Relaxed point defects in Lu2Ge2O7 (Fd-3m)

Each is one defect in a periodic cell, named by the atoms that it adds and removes. Nearby atoms may have rearranged, and its site needn't be the most stable one. Unless it was free, the lattice is the bulk crystal's, which may come from another functional.

One interstitial Cl atom (ClGe16Lu16O56, charge -1), loosely relaxed in r2SCAN:
89
Lattice="0 9.8146 0 -9.8146 0 0 0 0 9.8146" pbc="T T T"
Ge 0.001 0.014 0.013
Ge -4.894 4.909 0.013
Lu -0.019 4.89 0.046
O -6.098 3.626 0.746
O -1.281 8.624 0.744
O -3.941 0.968 0.967
O -6.664 1.15 1.149
O -3.758 8.06 1.148
O -8.506 3.226 1.242
O -3.655 4.291 1.247
O -5.725 6.116 1.217
O -1.681 6.217 1.241
O -8.607 8.997 1.217
O -0.617 1.249 1.251
O -8.594 6.127 1.261
O -6.181 8.542 1.65
O -0.902 4.006 1.841
Lu -5.06 2.301 2.306
Cl -2.603 2.306 2.306
Lu -2.601 9.665 2.3
Ge -4.939 7.344 2.436
Ge -7.38 9.782 2.436
Ge -9.731 2.503 2.503
Lu -7.343 4.901 2.475
Ge -2.405 4.992 2.502
Lu -0.005 7.377 2.475
O -8.506 1.241 3.226
O -3.666 6.217 3.225
O -6.099 0.745 3.625
O -6.062 3.639 3.641
O -4.161 8.626 3.625
O -1.267 8.659 3.64
O -8.916 3.731 3.729
O -1.177 5.807 3.729
O -6.129 6.581 3.684
O -8.142 8.592 3.684
O -0.903 1.842 4.006
O -3.066 4.007 4.005
O -8.565 6.158 4.156
O -3.66 1.253 4.292
Ge -4.894 0.014 4.908
Lu -0.02 0.046 4.888
Lu -7.347 2.476 4.901
Ge -9.789 4.934 4.933
Lu -4.862 4.888 4.888
Ge -7.355 7.367 4.909
Lu -2.434 7.378 4.9
Ge -2.405 2.504 4.991
O -6.13 8.592 5.638
O -1.178 3.731 5.807
O -5.726 1.217 6.116
O -8.596 1.261 6.127
O -6.587 6.143 6.142
O -3.648 6.128 6.126
O -8.58 8.136 6.141
O -3.691 8.998 6.115
O -1.681 1.242 6.216
O -3.666 3.228 6.216
O -8.566 4.157 6.158
O -0.752 6.158 6.157
O -6.13 3.685 6.58
O -1.223 8.594 6.58
Ge -4.94 2.437 7.342
Lu -4.926 7.307 7.306
Lu -7.415 9.797 7.307
Ge -2.471 9.783 7.342
Lu -0.007 2.475 7.377
Ge -7.356 4.91 7.367
Lu -2.433 4.904 7.376
Ge -9.812 7.368 7.366
O -3.759 1.15 8.057
O -8.58 6.143 8.135
O -6.274 8.448 8.448
O -6.182 1.652 8.54
O -3.257 8.542 8.54
O -1.282 0.747 8.624
O -4.164 3.627 8.623
O -8.143 3.685 8.592
O -6.13 5.639 8.591
O -1.223 6.581 8.592
O -9.084 8.593 8.59
O -1.267 3.641 8.66
O -8.607 1.218 8.996
O -3.691 6.117 8.995
Lu -2.608 2.307 9.664
Lu -5.065 9.659 9.655
Ge -7.38 2.437 9.782
Lu -7.416 7.307 9.796
Ge -2.471 7.343 9.782

One interstitial Cl atom (ClGe16Lu16O56, charge +1), loosely relaxed in r2SCAN:
89
Lattice="0 9.8146 0 -9.8146 0 0 0 0 9.8146" pbc="T T T"
Lu -9.812 4.929 0.004
Ge -4.885 4.874 0.024
O -1.263 8.608 0.696
O -6.073 3.632 0.779
O -3.781 1.106 1.129
O -0.5 1.379 1.073
O -3.838 7.998 1.065
O -6.636 1.215 1.234
O -8.461 3.319 1.207
O -8.587 6.142 1.238
O -5.71 6.084 1.238
O -1.697 6.209 1.239
O -8.61 9.021 1.224
O -3.635 4.133 1.277
O -1.065 3.846 1.7
O -6.175 8.569 1.671
Lu -2.649 9.278 2.241
Ge -9.641 2.555 2.363
Ge -4.984 7.323 2.444
Cl -2.453 1.813 2.465
Lu -5.001 2.397 2.459
Lu -7.334 4.93 2.457
Ge -2.432 4.956 2.475
Lu -9.773 7.35 2.485
Ge -7.393 9.806 2.452
O -8.637 1.231 3.237
O -3.665 6.213 3.21
O -4.203 8.62 3.636
O -6.167 0.768 3.685
O -1.256 2.031 3.657
O -8.978 3.704 3.697
O -6.124 3.684 3.686
O -1.205 5.722 3.699
O -6.146 6.577 3.696
O -8.142 8.591 3.688
O -1.253 8.631 3.651
O -3.205 3.852 3.847
O -8.585 6.155 4.147
O -3.851 1.401 4.42
Lu -7.354 2.479 4.939
Ge -9.804 4.919 4.917
Lu -4.903 4.931 4.913
Ge -7.36 7.361 4.919
Lu -2.425 7.355 4.944
Lu -9.789 9.756 4.931
Ge -4.939 0.024 4.951
Ge -2.546 2.559 5.087
O -1.208 3.705 5.746
O -6.137 8.578 5.67
O -8.615 1.235 6.108
O -1.672 1.233 6.087
O -8.581 4.155 6.141
O -6.594 6.147 6.15
O -3.667 6.145 6.133
O -0.758 6.157 6.133
O -8.597 8.15 6.122
O -3.682 9.024 6.109
O -5.754 1.211 6.202
O -3.698 3.326 6.27
O -6.143 3.68 6.602
O -1.218 8.593 6.579
Lu -7.385 0.01 7.337
Lu -4.924 7.335 7.34
Ge -2.455 9.807 7.329
Lu -9.785 2.479 7.369
Ge -4.935 2.457 7.391
Ge -7.351 4.914 7.371
Lu -2.446 4.933 7.385
Ge -9.801 7.362 7.358
O -3.675 1.214 8.088
O -8.572 6.147 8.125
O -6.189 8.546 8.532
O -3.235 8.567 8.543
O -1.223 0.768 8.558
O -6.109 1.667 8.615
O -8.121 3.68 8.578
O -1.226 3.682 8.6
O -6.12 5.654 8.601
O -1.21 6.575 8.571
O -9.049 8.58 8.58
O -4.132 3.628 8.656
O -8.526 1.212 8.972
O -3.668 6.08 9.01
Lu -2.454 2.399 9.727
Ge -2.462 7.319 9.732
Lu -5 9.776 9.725
Ge -9.77 0.02 9.781
Ge -7.333 2.457 9.789
Lu -7.379 7.333 9.797

One interstitial Cl atom (ClGe16Lu16O56, charge +3), loosely relaxed in r2SCAN:
89
Lattice="0 9.8146 0 -9.8146 0 0 0 0 9.8146" pbc="T T T"
Lu -0.021 4.959 0.015
O -6.038 3.597 0.731
O -1.314 8.632 0.729
O -3.909 7.945 1.032
O -3.634 1.06 1.189
O -6.58 1.204 1.189
O -8.443 3.356 1.177
O -3.598 4.091 1.217
O -5.735 6.042 1.223
O -1.717 6.216 1.248
O -8.599 6.169 1.252
O -8.691 9.098 1.259
O -0.797 1.493 1.354
O -6.22 8.54 1.665
O -1.021 3.876 1.808
Lu -2.812 9.165 2.33
Ge -7.37 0.016 2.434
Lu -4.925 2.436 2.404
Ge -5.043 7.262 2.429
Cl -1.99 1.599 2.533
Ge -9.493 2.74 2.459
Lu -7.316 4.976 2.474
Ge -2.431 4.953 2.475
Lu -9.79 7.392 2.496
O -8.544 1.324 3.182
O -3.706 6.151 3.19
O -6.09 0.773 3.64
O -6.093 3.668 3.646
O -3.182 3.724 3.736
O -1.24 5.74 3.732
O -6.191 6.56 3.692
O -4.289 8.497 3.691
O -8.142 8.654 3.701
O -1.278 8.659 3.675
O -1.033 1.915 3.765
O -8.892 3.797 3.768
O -3.579 1.261 4.11
O -8.627 6.22 4.16
Lu -7.31 2.48 4.941
Lu -4.913 4.933 4.891
Ge -9.811 4.978 4.949
Ge -7.377 7.383 4.925
Ge -4.935 9.8 4.901
Lu -2.405 7.354 4.983
Lu -9.787 9.757 4.966
Ge -2.538 2.559 5.078
O -1.222 3.716 5.714
O -6.162 8.609 5.682
O -5.663 1.247 6.084
O -8.596 1.253 6.127
O -1.698 1.265 6.14
O -3.679 6.134 6.127
O -6.603 6.152 6.137
O -8.608 8.152 6.135
O -3.675 9.057 6.081
O -3.74 3.287 6.191
O -8.616 4.183 6.169
O -0.786 6.168 6.164
O -6.165 3.684 6.577
O -1.214 8.616 6.602
Ge -4.973 2.457 7.345
Lu -4.94 7.329 7.34
Lu -7.372 9.797 7.316
Ge -2.476 9.809 7.341
Lu -9.777 2.505 7.388
Ge -7.365 4.922 7.364
Lu -2.445 4.941 7.375
Ge -9.804 7.359 7.368
O -3.726 1.213 8.091
O -8.587 6.146 8.141
O -6.184 1.632 8.53
O -6.178 8.56 8.547
O -3.253 8.56 8.531
O -1.27 0.771 8.637
O -4.172 3.638 8.58
O -8.117 3.671 8.572
O -1.247 3.684 8.624
O -6.128 5.665 8.588
O -1.216 6.593 8.584
O -9.03 8.581 8.568
O -3.67 6.061 8.995
O -8.675 1.272 9.124
Lu -2.609 2.441 9.627
Ge -2.488 7.312 9.727
Ge -0.01 9.73 9.736
Lu -4.987 9.789 9.743
Ge -7.324 2.455 9.771
Ge -4.895 4.873 9.805
Lu -7.364 7.311 9.784

One interstitial Cl atom (ClGe16Lu16O56, atomic moments summing to 0.9 μB), loosely relaxed in r2SCAN:
89
Lattice="0 9.8146 0 -9.8146 0 0 0 0 9.8146" pbc="T T T"
Ge -9.805 0.013 0.011
Ge -4.895 4.918 0.012
Lu -0.014 4.894 0.048
O -1.267 8.615 0.749
O -6.107 3.641 0.751
O -3.882 1.026 1.022
O -6.655 1.167 1.166
O -0.621 1.245 1.246
O -8.52 3.236 1.237
O -3.66 4.287 1.243
O -8.595 6.127 1.249
O -5.718 6.126 1.221
O -1.671 6.203 1.236
O -3.741 8.068 1.166
O -8.596 9.004 1.221
O -6.161 8.562 1.655
O -0.997 3.91 1.818
Cl -2.672 2.236 2.237
Lu -5.133 2.338 2.342
Lu -2.566 9.59 2.336
Ge -4.941 7.346 2.446
Ge -7.377 9.781 2.446
Ge -9.717 2.488 2.487
Lu -7.355 4.929 2.477
Ge -2.42 5.006 2.486
Lu -9.793 7.367 2.477
O -8.521 1.237 3.236
O -3.671 6.202 3.235
O -6.108 0.75 3.64
O -4.156 8.616 3.639
O -8.944 3.72 3.72
O -6.098 3.665 3.665
O -1.188 5.779 3.719
O -6.134 6.585 3.686
O -8.138 8.588 3.686
O -1.243 8.624 3.664
O -1 1.818 3.909
O -3.09 3.909 3.908
O -8.569 6.153 4.154
O -3.664 1.247 4.288
Ge -4.896 0.013 4.917
Lu -0.014 0.047 4.894
Lu -7.356 2.478 4.929
Ge -9.795 4.928 4.928
Lu -4.86 4.894 4.894
Ge -7.355 7.368 4.916
Lu -2.43 7.368 4.928
Ge -2.421 2.488 5.005
O -6.13 8.593 5.651
O -1.188 3.72 5.778
O -5.72 1.221 6.126
O -8.596 1.251 6.127
O -6.584 6.143 6.142
O -3.657 6.128 6.125
O -8.58 8.139 6.142
O -3.687 9.004 6.126
O -1.672 1.237 6.202
O -3.672 3.237 6.201
O -8.569 4.155 6.154
O -0.753 6.154 6.153
O -6.135 3.687 6.584
O -1.221 8.589 6.585
Ge -4.942 2.447 7.345
Lu -4.924 7.314 7.312
Lu -7.408 9.798 7.313
Ge -2.462 9.782 7.346
Lu -9.794 2.478 7.368
Ge -7.356 4.918 7.367
Lu -2.43 4.93 7.366
Ge -9.806 7.368 7.367
O -3.742 1.168 8.066
O -8.58 6.143 8.137
O -6.234 8.489 8.487
O -1.268 0.752 8.615
O -6.161 1.657 8.561
O -4.159 3.642 8.614
O -8.137 3.687 8.588
O -1.244 3.666 8.624
O -6.129 5.653 8.592
O -1.221 6.585 8.587
O -9.071 8.594 8.591
O -3.252 8.562 8.561
O -8.596 1.222 9.003
O -3.687 6.127 9.002
Lu -2.572 2.342 9.589
Lu -5.04 9.683 9.687
Ge -7.376 2.447 9.781
Lu -7.408 7.315 9.799
Ge -2.462 7.346 9.78

One interstitial Cl atom (ClGe16Lu16O56, charge +2, atomic moments summing to 0.9 μB), loosely relaxed in r2SCAN:
89
Lattice="0 9.8146 0 -9.8146 0 0 0 0 9.8146" pbc="T T T"
Ge -4.896 4.876 0.013
O -1.263 8.592 0.682
O -6.077 3.627 0.763
O -3.877 7.957 1.027
O -0.555 1.411 1.092
O -3.711 1.06 1.2
O -6.616 1.218 1.217
O -8.469 3.326 1.196
O -8.589 6.144 1.235
O -5.721 6.065 1.239
O -1.703 6.198 1.234
O -8.63 9.045 1.228
O -3.639 4.11 1.274
O -1.096 3.807 1.719
O -6.187 8.562 1.667
Lu -2.671 9.162 2.218
Lu -4.998 2.425 2.409
Ge -9.613 2.593 2.386
Ge -5.004 7.305 2.438
Ge -7.384 9.811 2.445
Lu -7.333 4.941 2.466
Ge -2.433 4.953 2.475
Lu -9.758 7.355 2.496
Cl -2.339 1.684 2.584
O -8.614 1.252 3.214
O -3.67 6.203 3.203
O -4.216 8.603 3.635
O -6.147 0.772 3.668
O -1.17 1.983 3.743
O -8.969 3.728 3.704
O -6.113 3.679 3.672
O -1.205 5.72 3.698
O -6.154 6.577 3.697
O -8.14 8.607 3.688
O -1.251 8.634 3.652
O -3.188 3.814 3.818
O -8.588 6.17 4.144
O -3.826 1.426 4.363
Lu -7.344 2.486 4.943
Ge -9.796 4.942 4.925
Lu -4.913 4.936 4.909
Ge -7.365 7.371 4.921
Lu -9.794 9.776 4.927
Ge -4.949 9.814 4.925
Lu -2.412 7.358 4.96
Ge -2.52 2.6 5.115
O -6.147 8.59 5.679
O -1.201 3.731 5.758
O -8.607 1.244 6.114
O -1.695 1.255 6.111
O -8.581 4.165 6.14
O -3.67 6.146 6.131
O -6.594 6.151 6.143
O -0.762 6.173 6.13
O -8.599 8.157 6.121
O -3.678 9.048 6.09
O -5.706 1.231 6.157
O -3.71 3.33 6.26
O -6.147 3.683 6.599
O -1.218 8.609 6.582
Lu -4.932 7.336 7.343
Lu -7.388 9.811 7.333
Ge -2.462 9.812 7.338
Lu -9.779 2.486 7.38
Ge -4.943 2.462 7.39
Ge -7.355 4.922 7.366
Lu -2.44 4.943 7.389
Ge -9.8 7.371 7.354
O -3.691 1.217 8.108
O -8.579 6.151 8.126
O -6.179 8.562 8.542
O -3.24 8.56 8.533
O -1.239 0.771 8.576
O -6.141 1.656 8.582
O -8.124 3.683 8.574
O -1.238 3.677 8.611
O -6.124 5.662 8.597
O -1.21 6.575 8.563
O -9.042 8.591 8.572
O -4.146 3.624 8.651
O -8.566 1.232 9.015
O -3.669 6.063 8.999
Lu -2.496 2.423 9.733
Ge -2.469 7.301 9.714
Lu -4.99 9.789 9.735
Ge -9.794 0 9.773
Ge -7.335 2.462 9.778
Lu 0 4.935 9.809
Lu -7.378 7.336 9.789
